Relaxed surfaces of Mn2RhPd2 (Cmmm)

Miller indices refer to the conventional cell with roughly a = 3.9 Å, b = 19.2 Å, c = 3.9 Å. A slab's termination, or an adsorbate's site, needn't be the most stable one. Unless it was free, the lattice is the bulk crystal's, which may come from another functional.

A (010) slab (8 Mn, 8 Pd and 4 Rh atoms, net moment 17.8 μB), relaxed in r2SCAN:
20
Lattice="3.7981 0 0 0 3.8953 0 0 0 31.7711" pbc="T T F"
Pd 1.899 0 7.206
Pd 0 1.948 7.199
Mn 0 0 8.993
Rh 1.899 1.948 9.211
Mn 1.899 0 11.01
Mn 0 1.948 11.015
Rh 1.899 1.948 12.82
Mn 0 0 13.028
Pd 1.899 0 14.851
Pd 0 1.948 14.858
Pd 0 0 16.92
Pd 1.899 1.948 16.913
Mn 1.899 0 18.743
Rh 0 1.948 18.951
Mn 0 0 20.761
Mn 1.899 1.948 20.756
Rh 0 1.948 22.56
Mn 1.899 0 22.778
Pd 0 0 24.565
Pd 1.899 1.948 24.572

A (151) slab (20 Mn, 20 Pd and 10 Rh atoms, net moment 47 μB), relaxed in r2SCAN:
50
Lattice="5.4404 0 0 1.1883 11.8808 0 0 0 23.422" pbc="T T F"
Mn 5.306 1.403 7.197
Mn 3.888 3.893 7.191
Pd 1.122 8.621 7.224
Pd 3.864 8.608 7.222
Mn 1.159 3.894 7.301
Rh 5.217 6.083 7.295
Mn 2.503 6.384 7.258
Pd 2.465 11.085 7.26
Pd 5.163 11.091 7.267
Rh 2.577 1.618 7.43
Rh 2.592 4.574 9.371
Pd 1.193 7.035 9.446
Mn 1.255 2.314 9.506
Mn 3.989 2.328 9.476
Mn 5.283 4.76 9.522
Pd 3.899 7.049 9.462
Pd 2.519 9.502 9.508
Pd 5.243 9.505 9.517
Mn 3.844 11.757 9.451
Rh 5.372 0.061 9.557
Rh 5.372 3.035 11.629
Mn 1.326 0.778 11.711
Mn 4.046 0.778 11.711
Pd 1.259 5.487 11.673
Pd 3.976 5.48 11.673
Pd 2.581 7.949 11.749
Pd 5.305 7.957 11.749
Mn 1.189 10.222 11.671
Mn 2.65 3.215 11.751
Rh 3.908 10.402 11.793
Rh 2.72 1.495 13.865
Pd 1.32 3.935 13.914
Pd 4.038 3.932 13.905
Mn 3.997 8.677 13.9
Mn 2.585 11.123 13.916
Mn 5.291 11.109 13.946
Mn 5.436 1.68 13.971
Pd 2.647 6.402 13.976
Pd 5.381 6.388 13.96
Rh 1.248 8.862 14.051
Rh 1.263 11.818 15.992
Rh 4.063 7.354 16.127
Mn 2.681 9.543 16.121
Mn 2.786 0.153 16.225
Pd 4.118 2.346 16.155
Pd 1.375 2.352 16.162
Pd 2.717 4.816 16.198
Pd 5.416 4.829 16.2
Mn 1.337 7.053 16.164
Mn 5.393 9.544 16.231

A (131) slab (20 Mn, 20 Pd and 10 Rh atoms, net moment 45.8 μB), relaxed in r2SCAN with the first 18 atoms held:
50
Lattice="5.4404 0 0 -1.4632 10.5629 0 0 0 26.4055" pbc="T T F"
Pd 1.394 3.021 11.163
Pd 4.115 3.015 11.16
Rh 0.069 0.617 11.631
Mn 2.789 0.807 11.71
Mn 0 8.988 12.187
Mn 2.72 8.988 12.187
Mn 4.115 6.605 12.663
Rh 1.394 6.795 12.743
Pd 0.069 4.392 13.211
Pd 2.789 4.397 13.213
Pd 1.463 1.965 13.669
Pd 4.183 1.97 13.671
Rh 1.394 10.13 14.139
Mn -1.326 10.32 14.219
Mn 0.069 7.938 14.695
Mn 2.789 7.938 14.695
Mn 1.463 5.555 15.172
Rh 4.183 5.745 15.251
Mn 3.952 0.51 7.251
Mn 1.276 0.47 7.365
Mn 3.951 8.643 7.649
Rh 1.26 8.884 7.815
Pd -0.056 6.506 8.167
Pd 2.644 6.498 8.173
Pd 1.339 4.07 8.622
Pd 4.047 4.085 8.622
Rh 2.714 1.686 9.109
Mn -0.022 1.916 9.214
Mn -0.071 10.021 9.731
Mn 2.658 10.029 9.709
Mn 1.329 7.617 10.173
Rh 4.046 7.829 10.229
Pd 0.001 5.426 10.688
Pd 2.727 5.429 10.696
Pd 0.132 3.362 15.738
Pd 2.858 3.358 15.736
Pd 1.524 0.936 16.167
Pd 4.247 0.94 16.175
Rh -1.251 9.103 16.637
Mn 1.46 9.306 16.698
Mn 0.133 6.876 17.19
Mn 2.893 6.886 17.155
Rh 1.553 4.814 17.658
Mn 4.265 4.488 17.757
Pd 0.209 2.292 18.225
Pd 2.901 2.307 18.231
Pd 0.13 10.44 18.698
Pd 2.84 10.444 18.695
Rh 1.535 8.043 18.878
Mn 4.251 8.275 19.167
